Relaxed structures: GeS on SnS2

In the stack, the two sheets are strained by up to about 3% to share a cell.

The stack (Ge16S40Sn12), relaxed in r2SCAN+rVV10:
68
Lattice="7.1903 0 0 0 18.7008 0 0 0 22.8709" pbc="T T F"
S 0.003 2.061 6.979
S 3.598 2.061 6.979
S 1.793 5.197 6.984
S 5.388 5.197 6.984
S 3.59 8.311 6.986
S 7.185 8.311 6.986
S 1.793 11.427 6.985
S 5.388 11.427 6.985
S 0.003 14.553 6.996
S 3.598 14.553 6.996
S 1.802 17.653 6.994
S 5.397 17.653 6.994
Sn 1.795 3.109 8.46
Sn 5.39 3.109 8.46
Sn 3.591 6.232 8.476
Sn 7.186 6.232 8.476
Sn 1.794 9.353 8.47
Sn 5.389 9.353 8.47
Sn 0.001 12.475 8.473
Sn 3.596 12.475 8.473
Sn 1.801 15.583 8.493
Sn 5.396 15.583 8.493
Sn 0.004 18.694 8.481
Sn 3.599 18.694 8.481
S 1.801 1.039 9.967
S 5.396 1.039 9.967
S 3.583 4.141 9.953
S 7.178 4.141 9.953
S 1.791 7.277 9.965
S 5.386 7.277 9.965
S 3.591 10.401 9.959
S 7.186 10.401 9.959
S 1.806 13.502 9.976
S 5.402 13.502 9.976
S 0.006 16.625 9.982
S 3.601 16.625 9.982
Ge 0.302 0.552 13.248
Ge 3.897 0.552 13.248
Ge 0.296 14.578 13.242
Ge 3.892 14.578 13.242
Ge 0.326 5.238 13.298
Ge 3.922 5.238 13.298
Ge 0.318 9.84 13.283
Ge 3.913 9.84 13.283
S 2.102 2.162 13.544
S 5.698 2.162 13.544
S 2.114 11.467 13.516
S 5.709 11.467 13.516
S 2.095 16.181 13.536
S 5.69 16.181 13.536
S 2.121 6.836 13.606
S 5.716 6.836 13.606
S 0.312 13.823 15.529
S 3.908 13.823 15.529
S 0.304 18.507 15.54
S 3.899 18.507 15.54
S 0.311 4.471 15.577
S 3.906 4.471 15.577
S 0.315 9.161 15.601
S 3.91 9.161 15.601
Ge 2.107 2.867 15.844
Ge 5.702 2.867 15.844
Ge 2.111 12.215 15.81
Ge 5.706 12.215 15.81
Ge 2.104 16.901 15.828
Ge 5.699 16.901 15.828
Ge 2.111 7.556 15.899
Ge 5.707 7.556 15.899
